Relaxed structures from a DFT study of Al at the Σ7 (111) twist grain boundary in fcc Cu

They can include metastable forms and reference structures, such as a clean host or a free molecule. Learned potentials proposed many of the starting structures, and made any amorphous part.

A periodic cell (AlCu272), relaxed in r2SCAN with the first 42 atoms held:
273
Lattice="10.0342 5.7932 0 -10.0342 5.7932 0 0.9193 1.8469 27.0566" pbc="T T T"
Cu -2.649 2.04 0.041
Cu -4.966 2.892 0.038
Cu 1.723 2.892 0.038
Cu -0.711 3.716 0.015
Cu 5.978 3.716 0.015
Cu -7.898 6.226 0.034
Cu -1.209 6.226 0.034
Cu 5.481 6.226 0.034
Cu -5.994 7.833 0.041
Cu 0.696 7.833 0.041
Cu -1.621 8.685 0.038
Cu 2.634 9.509 0.015
Cu -0.296 1.278 0.087
Cu -3.052 4.601 0.088
Cu 3.637 4.601 0.088
Cu -5.489 5.315 0.107
Cu 1.201 5.315 0.107
Cu 7.89 5.315 0.107
Cu -3.64 7.071 0.087
Cu 3.049 7.071 0.087
Cu 0.293 10.394 0.088
Cu 1.228 2.668 24.914
Cu -2.705 5.989 24.91
Cu 3.984 5.988 24.91
Cu -4.551 7.746 24.891
Cu 2.138 7.746 24.891
Cu 8.828 7.746 24.891
Cu -2.117 8.461 24.914
Cu 4.572 8.461 24.914
Cu 0.64 11.782 24.91
Cu 3.565 3.552 24.982
Cu -0.69 4.374 24.962
Cu -5.063 5.232 24.956
Cu 1.626 5.232 24.956
Cu -6.964 6.836 24.963
Cu -0.274 6.836 24.963
Cu 6.415 6.836 24.963
Cu 0.22 9.345 24.982
Cu 6.91 9.345 24.982
Cu -4.034 10.167 24.962
Cu 2.655 10.167 24.962
Cu -1.718 11.024 24.956
Cu 2.634 1.784 2.12
Cu 0.252 2.629 2.111
Cu -2.137 3.432 2.108
Cu 4.552 3.433 2.108
Cu -4.52 4.262 2.134
Cu 2.169 4.263 2.134
Cu -6.938 5.095 2.115
Cu -0.249 5.095 2.115
Cu 6.441 5.095 2.115
Cu -9.314 5.94 2.13
Cu -2.624 5.94 2.129
Cu 4.065 5.94 2.13
Cu -5.02 6.748 2.132
Cu 1.67 6.748 2.133
Cu 8.359 6.747 2.133
Cu -0.71 7.577 2.119
Cu 5.979 7.577 2.119
Cu -3.093 8.423 2.11
Cu 3.597 8.423 2.111
Cu 1.208 9.226 2.108
Cu -1.175 10.056 2.134
Cu 1.202 1.511 4.183
Cu -1.185 2.334 4.18
Cu -3.572 3.157 4.183
Cu 3.117 3.158 4.184
Cu -5.965 3.991 4.182
Cu 0.724 3.991 4.183
Cu -1.668 4.814 4.179
Cu 5.02 4.815 4.179
Cu -4.054 5.644 4.188
Cu 2.635 5.644 4.19
Cu 9.325 5.644 4.19
Cu -6.446 6.469 4.184
Cu 0.243 6.469 4.183
Cu 6.932 6.469 4.185
Cu -2.143 7.304 4.181
Cu 4.546 7.304 4.182
Cu -4.53 8.127 4.179
Cu 2.16 8.128 4.18
Cu -0.227 8.951 4.183
Cu -2.621 9.785 4.181
Cu 1.677 10.608 4.18
Cu -0.232 1.227 6.246
Cu 1.678 2.881 6.246
Cu -0.712 3.709 6.244
Cu -3.1 4.533 6.244
Cu 3.589 4.534 6.247
Cu -5.487 5.363 6.247
Cu 1.202 5.364 6.248
Cu 7.89 5.363 6.248
Cu -7.878 6.191 6.244
Cu -1.189 6.191 6.24
Cu 5.5 6.191 6.243
Cu -3.577 7.02 6.243
Cu 3.112 7.02 6.246
Cu -5.965 7.845 6.247
Cu 0.725 7.845 6.245
Cu 7.413 7.844 6.247
Cu -1.666 8.674 6.243
Cu 5.023 8.673 6.245
Cu -4.057 9.503 6.243
Cu 2.634 9.503 6.244
Cu 0.245 10.328 6.246
Cu 0.239 2.604 8.308
Cu -2.148 3.426 8.311
Cu 4.542 3.427 8.311
Cu -4.534 4.249 8.308
Cu 2.155 4.251 8.31
Cu -6.92 5.086 8.307
Cu -0.231 5.085 8.305
Cu 6.458 5.086 8.307
Cu -2.623 5.909 8.297
Cu 4.066 5.91 8.304
Cu -5.008 6.739 8.31
Cu 1.682 6.74 8.311
Cu 8.37 6.739 8.312
Cu -7.401 7.563 8.309
Cu -0.71 7.564 8.304
Cu 5.978 7.562 8.309
Cu -3.106 8.398 8.303
Cu 3.585 8.397 8.308
Cu 1.198 9.22 8.311
Cu -1.189 10.044 8.307
Cu 0.722 11.703 8.302
Cu -2.157 7.292 10.345
Cu 1.188 1.498 10.356
Cu -1.196 2.327 10.383
Cu -3.585 3.131 10.383
Cu 3.105 3.133 10.382
Cu 0.722 3.978 10.372
Cu -1.658 4.806 10.356
Cu 5.031 4.806 10.362
Cu -4.052 5.611 10.357
Cu 2.637 5.614 10.364
Cu -6.427 6.459 10.375
Cu 0.263 6.46 10.37
Cu 6.95 6.46 10.376
Cu 4.534 7.291 10.36
Cu -4.54 8.122 10.38
Cu 2.152 8.121 10.383
Cu -0.24 8.926 10.378
Cu -2.624 9.772 10.369
Cu 4.068 9.771 10.373
Cu 1.687 10.599 10.358
Cu -0.708 11.407 10.361
Cu -0.686 3.721 12.45
Cu -3.034 4.484 12.408
Cu 3.65 4.483 12.413
Cu -7.876 6.239 12.381
Cu -1.185 6.243 12.37
Cu 5.506 6.236 12.386
Cu -3.62 6.948 12.388
Cu 3.069 6.951 12.407
Cu 9.755 6.952 12.403
Cu -1.717 8.663 12.442
Cu 0.306 10.275 12.407
Cu 1.629 2.87 12.451
Cu -5.466 5.331 12.46
Cu 1.218 5.332 12.46
Cu 7.911 5.33 12.457
Cu -5.967 7.84 12.475
Cu 0.725 7.842 12.472
Cu 7.41 7.84 12.478
Cu 4.976 8.664 12.457
Cu -4.031 9.508 12.451
Cu 2.662 9.514 12.45
Cu 0.27 1.639 14.639
Cu 2.628 2.397 14.593
Cu -1.742 3.243 14.584
Cu 0.692 4.069 14.565
Cu -3.664 4.958 14.628
Cu 3.024 4.963 14.635
Cu -1.231 5.662 14.638
Cu -5.511 6.584 14.586
Cu 1.185 6.584 14.584
Cu 7.873 6.577 14.588
Cu -3.094 7.448 14.621
Cu 3.611 7.44 14.646
Cu -0.709 8.201 14.578
Cu 5.976 8.187 14.6
Cu -5.099 9.054 14.585
Cu 1.606 9.053 14.584
Cu -2.656 9.877 14.564
Cu 4.037 9.871 14.569
Cu -0.311 10.759 14.629
Cu 5.454 5.68 14.667
Cu 2.118 11.474 14.659
Cu -0.269 2.995 16.664
Cu 2.123 3.799 16.663
Cu -2.191 4.615 16.686
Cu 4.497 4.634 16.693
Cu -6.465 5.463 16.671
Cu 0.24 5.455 16.666
Cu 6.916 5.469 16.675
Cu -4.097 6.3 16.681
Cu 2.609 6.308 16.688
Cu 9.297 6.312 16.682
Cu -8.377 7.118 16.687
Al -1.689 7.115 16.674
Cu 4.999 7.118 16.694
Cu -5.999 7.946 16.673
Cu 7.381 7.941 16.677
Cu 0.707 7.953 16.674
Cu -3.626 8.802 16.664
Cu 3.078 8.794 16.67
Cu -1.223 9.613 16.662
Cu 5.462 9.592 16.666
Cu 1.158 10.43 16.688
Cu 1.17 2.714 18.738
Cu -3.138 3.533 18.749
Cu 3.558 3.534 18.746
Cu -0.739 4.366 18.744
Cu 5.95 4.372 18.745
Cu -5.041 5.19 18.743
Cu 1.658 5.192 18.742
Cu -6.95 6.846 18.744
Cu -4.565 7.681 18.743
Cu 2.13 7.68 18.745
Cu 8.815 7.684 18.741
Cu -2.178 8.514 18.749
Cu 4.51 8.504 18.744
Cu 0.212 9.333 18.748
Cu 2.601 10.161 18.743
Cu -1.694 10.994 18.743
Cu 0.691 11.817 18.747
Cu -2.657 6.015 18.759
Cu 4.04 6.021 18.753
Cu -0.253 6.846 18.755
Cu 6.427 6.85 18.751
Cu -1.699 3.265 20.812
Cu 0.697 4.096 20.807
Cu -3.609 4.917 20.819
Cu 3.086 4.917 20.815
Cu -1.219 5.743 20.817
Cu 5.471 5.744 20.814
Cu -5.522 6.577 20.807
Cu 1.17 6.576 20.813
Cu 7.857 6.581 20.809
Cu -3.13 7.404 20.809
Cu 3.559 7.402 20.807
Cu 10.248 7.404 20.803
Cu -7.434 8.23 20.811
Cu -0.745 8.231 20.818
Cu 5.942 8.232 20.816
Cu -5.04 9.056 20.811
Cu 1.646 9.054 20.812
Cu -2.648 9.893 20.812
Cu 4.038 9.888 20.808
Cu -0.262 10.713 20.814
Cu 2.125 11.536 20.81
Cu -0.248 2.999 22.861
Cu 2.135 3.828 22.888
Cu -2.166 4.631 22.887
Cu 4.525 4.631 22.886
Cu 0.216 5.476 22.878
Cu 6.906 5.479 22.878
Cu -4.093 6.307 22.865
Cu 2.598 6.305 22.865
Cu -8.387 7.115 22.866
Cu -1.697 7.115 22.872
Cu 4.992 7.115 22.869
Cu -6.01 7.96 22.88
Cu 0.68 7.958 22.883
Cu 7.368 7.96 22.882
Cu -3.591 8.792 22.863
Cu 3.097 8.791 22.862
Cu -1.209 9.622 22.889
Cu 5.478 9.621 22.89
Cu 1.18 10.425 22.884
Cu 3.56 11.271 22.876
Cu -0.747 12.1 22.863

A periodic cell (AlCu272), relaxed in r2SCAN with the first 42 atoms held:
273
Lattice="10.0342 5.7932 0 -10.0342 5.7932 0 0.9193 1.8469 27.0566" pbc="T T T"
Cu -2.649 2.04 0.041
Cu -4.966 2.892 0.038
Cu 1.723 2.892 0.038
Cu -0.711 3.716 0.015
Cu 5.978 3.716 0.015
Cu -7.898 6.226 0.034
Cu -1.209 6.226 0.034
Cu 5.481 6.226 0.034
Cu -5.994 7.833 0.041
Cu 0.696 7.833 0.041
Cu -1.621 8.685 0.038
Cu 2.634 9.509 0.015
Cu -0.296 1.278 0.087
Cu -3.052 4.601 0.088
Cu 3.637 4.601 0.088
Cu -5.489 5.315 0.107
Cu 1.201 5.315 0.107
Cu 7.89 5.315 0.107
Cu -3.64 7.071 0.087
Cu 3.049 7.071 0.087
Cu 0.293 10.394 0.088
Cu 1.228 2.668 24.914
Cu -2.705 5.989 24.91
Cu 3.984 5.988 24.91
Cu -4.551 7.746 24.891
Cu 2.138 7.746 24.891
Cu 8.828 7.746 24.891
Cu -2.117 8.461 24.914
Cu 4.572 8.461 24.914
Cu 0.64 11.782 24.91
Cu 3.565 3.552 24.982
Cu -0.69 4.374 24.962
Cu -5.063 5.232 24.956
Cu 1.626 5.232 24.956
Cu -6.964 6.836 24.963
Cu -0.274 6.836 24.963
Cu 6.415 6.836 24.963
Cu 0.22 9.345 24.982
Cu 6.91 9.345 24.982
Cu -4.034 10.167 24.962
Cu 2.655 10.167 24.962
Cu -1.718 11.024 24.956
Cu 2.639 1.781 2.119
Cu 0.256 2.626 2.111
Cu -2.132 3.43 2.108
Cu 4.557 3.43 2.108
Cu -4.515 4.26 2.133
Cu 2.174 4.26 2.134
Cu -6.934 5.092 2.115
Cu -0.244 5.092 2.115
Cu 6.445 5.091 2.116
Cu -9.31 5.937 2.13
Cu -2.62 5.937 2.13
Cu 4.07 5.937 2.131
Cu -5.016 6.745 2.133
Cu 1.674 6.745 2.133
Cu 8.363 6.745 2.133
Cu -0.706 7.574 2.119
Cu 5.984 7.574 2.12
Cu -3.088 8.42 2.111
Cu 3.602 8.419 2.111
Cu 1.212 9.223 2.108
Cu -1.171 10.053 2.134
Cu 1.21 1.506 4.183
Cu -1.176 2.328 4.18
Cu -3.563 3.152 4.183
Cu 3.126 3.152 4.185
Cu -5.957 3.986 4.183
Cu 0.733 3.986 4.183
Cu -1.659 4.809 4.179
Cu 5.03 4.809 4.181
Cu -4.045 5.639 4.189
Cu 2.645 5.638 4.191
Cu 9.333 5.639 4.189
Cu -6.438 6.464 4.185
Cu 0.252 6.463 4.184
Cu 6.941 6.462 4.185
Cu -2.134 7.299 4.182
Cu 4.556 7.298 4.184
Cu -4.521 8.122 4.181
Cu 2.169 8.122 4.18
Cu -0.218 8.945 4.183
Cu -2.612 9.779 4.183
Cu 1.685 10.603 4.179
Cu -0.219 1.218 6.245
Cu 1.691 2.873 6.248
Cu -0.698 3.7 6.243
Cu -3.086 4.526 6.244
Cu 3.602 4.526 6.249
Cu -5.474 5.357 6.247
Cu 1.215 5.355 6.248
Cu 7.904 5.355 6.249
Cu -7.866 6.183 6.243
Cu -1.175 6.182 6.241
Cu 5.513 6.182 6.245
Cu -3.562 7.013 6.245
Cu 3.126 7.012 6.247
Cu -5.952 7.838 6.248
Cu 0.738 7.837 6.246
Cu 7.426 7.836 6.246
Cu -1.652 8.666 6.246
Cu 5.037 8.666 6.246
Cu -4.043 9.495 6.247
Cu 2.646 9.495 6.244
Cu 0.258 10.319 6.244
Cu 0.256 2.592 8.309
Cu -2.131 3.415 8.31
Cu 4.56 3.417 8.316
Cu -4.515 4.242 8.307
Cu 2.172 4.239 8.312
Cu -6.901 5.077 8.305
Cu -0.214 5.072 8.305
Cu 6.476 5.076 8.31
Cu -2.604 5.899 8.3
Cu 4.083 5.901 8.306
Cu -4.987 6.731 8.31
Cu 1.698 6.729 8.312
Cu 8.387 6.73 8.311
Cu -7.382 7.553 8.31
Cu -0.693 7.551 8.306
Cu 5.995 7.554 8.31
Cu -3.085 8.388 8.31
Cu 3.602 8.388 8.308
Cu 1.214 9.211 8.312
Cu -1.171 10.034 8.31
Cu 0.739 11.693 8.302
Cu 1.211 1.489 10.358
Cu -1.177 2.316 10.385
Cu -3.565 3.123 10.381
Cu 3.127 3.121 10.387
Cu 0.74 3.964 10.375
Cu -1.64 4.789 10.358
Cu 5.05 4.796 10.365
Cu -4.028 5.602 10.361
Cu 2.655 5.6 10.366
Cu -6.398 6.45 10.371
Cu 0.28 6.44 10.371
Cu 6.971 6.451 10.378
Cu -2.137 7.274 10.354
Cu 4.554 7.28 10.36
Cu -4.516 8.11 10.387
Cu 2.173 8.103 10.383
Cu -0.223 8.908 10.384
Cu -2.607 9.761 10.377
Cu 4.092 9.761 10.37
Cu 1.713 10.588 10.36
Cu -0.689 11.398 10.363
Cu -3.017 4.471 12.414
Cu 3.673 4.473 12.419
Cu -7.825 6.233 12.381
Cu -1.161 6.213 12.377
Cu 5.537 6.221 12.385
Cu -3.601 6.931 12.405
Cu 3.102 6.927 12.407
Cu 9.785 6.95 12.408
Cu 1.65 2.864 12.455
Cu -0.668 3.704 12.455
Cu -5.441 5.316 12.461
Cu 1.245 5.315 12.465
Cu 7.93 5.321 12.475
Cu -5.944 7.835 12.479
Cu 0.746 7.804 12.474
Cu 7.431 7.832 12.479
Cu -1.713 8.636 12.451
Cu 5.004 8.648 12.45
Cu -4.017 9.495 12.458
Cu 2.699 9.479 12.453
Al 0.335 10.258 12.455
Cu 2.615 2.396 14.601
Cu -1.76 3.27 14.587
Cu 0.673 4.084 14.573
Cu -3.675 4.971 14.628
Cu 3.01 4.965 14.631
Cu -5.531 6.581 14.588
Cu 1.164 6.581 14.595
Cu 7.841 6.595 14.602
Cu -3.102 7.45 14.645
Cu 3.586 7.454 14.646
Cu -0.729 8.206 14.604
Cu 5.96 8.199 14.604
Cu -5.108 9.056 14.59
Cu 1.583 9.056 14.59
Cu -2.68 9.879 14.58
Cu 4.023 9.879 14.573
Cu 0.239 1.662 14.655
Cu -1.253 5.698 14.665
Cu 5.429 5.691 14.666
Cu -0.353 10.774 14.677
Cu 2.075 11.479 14.664
Cu -0.288 3.012 16.675
Cu 2.103 3.81 16.663
Cu -2.205 4.642 16.691
Cu 4.484 4.638 16.692
Cu -6.481 5.471 16.67
Cu 0.212 5.473 16.675
Cu 6.902 5.472 16.677
Cu -4.101 6.314 16.682
Cu 2.592 6.315 16.684
Cu 9.276 6.325 16.706
Cu -8.397 7.125 16.694
Cu -1.707 7.128 16.692
Cu 4.985 7.127 16.692
Cu -6.013 7.951 16.677
Cu 0.678 7.954 16.679
Cu 7.367 7.959 16.683
Cu -3.635 8.798 16.674
Cu 3.058 8.802 16.672
Cu -1.245 9.601 16.682
Cu 5.45 9.606 16.666
Cu 1.138 10.432 16.705
Cu 1.156 2.718 18.741
Cu -3.146 3.543 18.749
Cu 3.543 3.539 18.746
Cu -0.753 4.377 18.746
Cu 5.937 4.373 18.745
Cu -5.05 5.199 18.739
Cu 1.641 5.199 18.74
Cu -2.665 6.027 18.749
Cu 4.026 6.026 18.749
Cu -6.963 6.851 18.746
Cu -0.273 6.853 18.747
Cu 6.417 6.853 18.748
Cu -4.577 7.685 18.743
Cu 2.115 7.686 18.742
Cu -2.19 8.51 18.746
Cu 4.502 8.511 18.741
Cu 2.593 10.166 18.747
Cu -1.705 10.993 18.749
Cu 8.802 7.691 18.751
Cu 0.199 9.332 18.755
Cu 0.681 11.82 18.758
Cu -1.706 3.268 20.814
Cu 0.688 4.1 20.807
Cu -3.615 4.923 20.814
Cu 3.075 4.921 20.813
Cu -1.228 5.747 20.812
Cu 5.463 5.746 20.812
Cu -5.53 6.58 20.808
Cu 1.159 6.581 20.807
Cu 7.849 6.581 20.812
Cu -3.14 7.406 20.806
Cu 3.551 7.406 20.804
Cu 10.24 7.407 20.808
Cu -7.443 8.234 20.813
Cu -0.754 8.233 20.816
Cu 5.937 8.234 20.814
Cu -5.051 9.059 20.811
Cu 1.64 9.058 20.814
Cu -2.657 9.892 20.81
Cu 4.034 9.892 20.808
Cu -0.269 10.715 20.819
Cu 2.118 11.539 20.815
Cu -0.251 3.001 22.863
Cu 2.13 3.83 22.888
Cu -2.17 4.634 22.886
Cu 4.52 4.633 22.885
Cu 0.211 5.479 22.876
Cu 6.901 5.479 22.878
Cu -4.097 6.308 22.863
Cu 2.593 6.308 22.863
Cu -8.391 7.117 22.868
Cu -1.702 7.117 22.868
Cu 4.988 7.117 22.867
Cu -6.015 7.961 22.881
Cu 0.675 7.961 22.882
Cu 7.365 7.961 22.883
Cu -3.597 8.793 22.862
Cu 3.094 8.793 22.862
Cu -1.215 9.623 22.89
Cu 5.475 9.623 22.888
Cu 1.176 10.426 22.887
Cu 3.557 11.272 22.877
Cu -0.752 12.101 22.866

A periodic cell (AlCu272), relaxed in r2SCAN with the first 42 atoms held:
273
Lattice="10.0342 5.7932 0 -10.0342 5.7932 0 0.9193 1.8469 27.0566" pbc="T T T"
Cu -2.649 2.04 0.041
Cu -4.966 2.892 0.038
Cu 1.723 2.892 0.038
Cu -0.711 3.716 0.015
Cu 5.978 3.716 0.015
Cu -7.898 6.226 0.034
Cu -1.209 6.226 0.034
Cu 5.481 6.226 0.034
Cu -5.994 7.833 0.041
Cu 0.696 7.833 0.041
Cu -1.621 8.685 0.038
Cu 2.634 9.509 0.015
Cu -0.296 1.278 0.087
Cu -3.052 4.601 0.088
Cu 3.637 4.601 0.088
Cu -5.489 5.315 0.107
Cu 1.201 5.315 0.107
Cu 7.89 5.315 0.107
Cu -3.64 7.071 0.087
Cu 3.049 7.071 0.087
Cu 0.293 10.394 0.088
Cu 1.228 2.668 24.914
Cu -2.705 5.989 24.91
Cu 3.984 5.988 24.91
Cu -4.551 7.746 24.891
Cu 2.138 7.746 24.891
Cu 8.828 7.746 24.891
Cu -2.117 8.461 24.914
Cu 4.572 8.461 24.914
Cu 0.64 11.782 24.91
Cu 3.565 3.552 24.982
Cu -0.69 4.374 24.962
Cu -5.063 5.232 24.956
Cu 1.626 5.232 24.956
Cu -6.964 6.836 24.963
Cu -0.274 6.836 24.963
Cu 6.415 6.836 24.963
Cu 0.22 9.345 24.982
Cu 6.91 9.345 24.982
Cu -4.034 10.167 24.962
Cu 2.655 10.167 24.962
Cu -1.718 11.024 24.956
Cu 2.63 1.78 2.119
Cu 0.247 2.626 2.111
Cu -2.142 3.43 2.108
Cu 4.548 3.429 2.108
Cu -4.525 4.26 2.134
Cu 2.165 4.259 2.134
Cu -6.943 5.092 2.115
Cu -0.253 5.091 2.115
Cu 6.436 5.091 2.115
Cu -9.319 5.937 2.13
Cu -2.629 5.937 2.131
Cu 4.061 5.937 2.13
Cu -5.025 6.744 2.133
Cu 1.664 6.744 2.133
Cu 8.354 6.745 2.133
Cu -0.716 7.573 2.119
Cu 5.974 7.574 2.119
Cu -3.097 8.419 2.112
Cu 3.592 8.419 2.112
Cu 1.203 9.222 2.107
Cu -1.18 10.052 2.134
Cu 1.193 1.504 4.182
Cu -1.194 2.328 4.18
Cu -3.581 3.152 4.184
Cu 3.109 3.151 4.184
Cu -5.975 3.985 4.183
Cu 0.715 3.985 4.183
Cu -1.678 4.808 4.181
Cu 5.012 4.808 4.18
Cu -4.063 5.638 4.191
Cu 2.627 5.638 4.189
Cu 9.316 5.637 4.189
Cu -6.455 6.462 4.185
Cu 0.234 6.462 4.185
Cu 6.923 6.463 4.184
Cu -2.152 7.297 4.184
Cu 4.538 7.298 4.182
Cu -4.538 8.121 4.181
Cu 2.151 8.121 4.18
Cu -0.236 8.943 4.184
Cu -2.63 9.777 4.183
Cu 1.667 10.601 4.179
Cu -0.246 1.217 6.244
Cu 1.666 2.87 6.244
Cu -0.724 3.7 6.244
Cu -3.113 4.525 6.248
Cu 3.576 4.524 6.246
Cu 1.189 5.354 6.248
Cu 7.877 5.354 6.247
Cu -7.892 6.18 6.242
Cu -1.202 6.181 6.245
Cu 5.487 6.182 6.243
Cu -3.591 7.011 6.248
Cu 3.099 7.011 6.244
Cu -5.978 7.835 6.248
Cu 0.711 7.834 6.247
Cu 7.4 7.836 6.246
Cu -1.68 8.664 6.246
Cu 5.009 8.665 6.247
Cu -4.07 9.494 6.246
Cu 2.619 9.492 6.244
Cu 0.231 10.317 6.244
Cu -5.502 5.354 6.25
Cu 0.223 2.589 8.305
Cu -2.164 3.416 8.312
Cu 4.523 3.414 8.312
Cu -4.551 4.238 8.312
Cu 2.138 4.236 8.307
Cu -6.938 5.07 8.308
Cu -0.247 5.073 8.308
Cu 6.44 5.075 8.308
Cu -2.64 5.899 8.306
Cu 4.048 5.898 8.302
Cu -5.026 6.726 8.316
Cu 1.665 6.727 8.312
Cu 8.353 6.729 8.31
Cu -7.419 7.547 8.307
Cu -0.729 7.551 8.31
Cu 5.961 7.552 8.308
Cu -3.124 8.386 8.311
Cu 3.566 8.384 8.309
Cu 1.177 9.208 8.309
Cu -1.209 10.034 8.307
Cu 0.703 11.69 8.3
Cu 1.163 1.48 10.356
Cu -1.216 2.312 10.383
Cu -3.606 3.116 10.383
Cu 3.078 3.107 10.377
Cu 0.699 3.957 10.37
Cu -1.681 4.79 10.361
Cu 5.009 4.785 10.36
Cu -4.073 5.6 10.368
Cu 2.612 5.593 10.364
Cu -6.452 6.442 10.378
Cu 0.231 6.446 10.375
Cu 6.93 6.447 10.375
Cu -2.182 7.28 10.362
Cu 4.512 7.276 10.359
Cu -4.564 8.104 10.389
Cu 2.123 8.111 10.386
Cu -0.269 8.916 10.377
Cu -2.646 9.759 10.376
Cu 4.049 9.759 10.377
Cu 1.661 10.585 10.357
Cu -0.733 11.397 10.361
Cu -0.713 3.696 12.448
Cu 3.619 4.437 12.409
Cu -3.071 4.458 12.411
Cu -7.907 6.221 12.381
Cu -1.23 6.213 12.382
Cu 5.487 6.203 12.383
Cu -3.649 6.933 12.418
Cu 9.73 6.935 12.412
Cu 0.272 10.262 12.403
Cu 1.601 2.846 12.457
Cu -5.493 5.323 12.464
Cu 1.17 5.307 12.457
Cu 7.889 5.317 12.46
Al 3.031 6.929 12.454
Cu -5.99 7.818 12.479
Cu 0.672 7.833 12.474
Cu 7.388 7.823 12.479
Cu -1.744 8.643 12.462
Cu 4.953 8.644 12.471
Cu -4.046 9.491 12.452
Cu 2.635 9.516 12.452
Cu 0.286 1.654 14.637
Cu 2.647 2.421 14.597
Cu -1.726 3.266 14.593
Cu 0.704 4.082 14.573
Cu -3.633 4.982 14.637
Cu 3.057 4.989 14.637
Cu -5.485 6.596 14.592
Cu 1.209 6.597 14.588
Cu 7.896 6.59 14.587
Cu -3.058 7.452 14.638
Cu -0.7 8.211 14.602
Cu 6.004 8.216 14.61
Cu -5.078 9.062 14.591
Cu 1.621 9.059 14.595
Cu -2.642 9.882 14.572
Cu 4.054 9.891 14.579
Cu -0.29 10.766 14.636
Cu -1.198 5.696 14.668
Cu 5.486 5.701 14.676
Cu 3.651 7.466 14.687
Cu 2.139 11.491 14.668
Cu -0.253 3.009 16.669
Cu 2.138 3.819 16.664
Cu -2.171 4.643 16.692
Cu 4.518 4.646 16.695
Cu -6.444 5.481 16.678
Cu 0.249 5.475 16.676
Cu 6.94 5.475 16.678
Cu -4.066 6.321 16.685
Cu 2.625 6.322 16.699
Cu 9.316 6.319 16.684
Cu -8.361 7.134 16.689
Cu -1.672 7.129 16.691
Cu 5.027 7.13 16.713
Cu -5.981 7.96 16.677
Cu 0.711 7.957 16.678
Cu 7.404 7.956 16.682
Cu -3.599 8.804 16.668
Cu 3.089 8.812 16.687
Cu -1.207 9.608 16.666
Cu 5.481 9.609 16.668
Cu 1.174 10.438 16.693
Cu 1.182 2.723 18.739
Cu -3.12 3.543 18.747
Cu 3.569 3.545 18.747
Cu -0.726 4.376 18.744
Cu 5.965 4.377 18.745
Cu -5.023 5.203 18.743
Cu 1.667 5.202 18.745
Cu -2.638 6.029 18.749
Cu -6.937 6.858 18.748
Cu -0.246 6.855 18.746
Cu -4.55 7.69 18.741
Cu 8.832 7.689 18.744
Cu -2.162 8.515 18.739
Cu 4.527 8.515 18.748
Cu 0.226 9.337 18.747
Cu -1.675 10.995 18.743
Cu 0.708 11.825 18.75
Cu 4.053 6.029 18.759
Cu 6.448 6.854 18.755
Cu 2.139 7.691 18.75
Cu 2.618 10.174 18.75
Cu -1.688 3.268 20.811
Cu 0.705 4.101 20.808
Cu -3.596 4.924 20.814
Cu 3.093 4.923 20.817
Cu -1.21 5.748 20.811
Cu 5.482 5.748 20.816
Cu -5.512 6.584 20.808
Cu 1.177 6.583 20.811
Cu 7.869 6.583 20.811
Cu -3.121 7.409 20.803
Cu 3.569 7.408 20.81
Cu 10.259 7.41 20.805
Cu -7.426 8.237 20.813
Cu -0.735 8.236 20.812
Cu 5.955 8.236 20.816
Cu -5.033 9.062 20.81
Cu 1.657 9.062 20.814
Cu -2.638 9.894 20.807
Cu 4.051 9.895 20.811
Cu -0.25 10.718 20.814
Cu 2.136 11.543 20.814
Cu -0.243 3.001 22.862
Cu 2.139 3.831 22.889
Cu -2.16 4.634 22.885
Cu 4.529 4.634 22.886
Cu 0.22 5.48 22.877
Cu 6.912 5.479 22.877
Cu -4.088 6.31 22.863
Cu 2.602 6.309 22.865
Cu -8.382 7.119 22.867
Cu -1.693 7.118 22.867
Cu 4.997 7.118 22.869
Cu -6.006 7.962 22.881
Cu 0.684 7.962 22.882
Cu 7.374 7.962 22.882
Cu -3.587 8.794 22.861
Cu 3.102 8.794 22.864
Cu -1.205 9.624 22.887
Cu 5.484 9.625 22.889
Cu 1.185 10.428 22.887
Cu 3.566 11.273 22.877
Cu -0.742 12.102 22.864
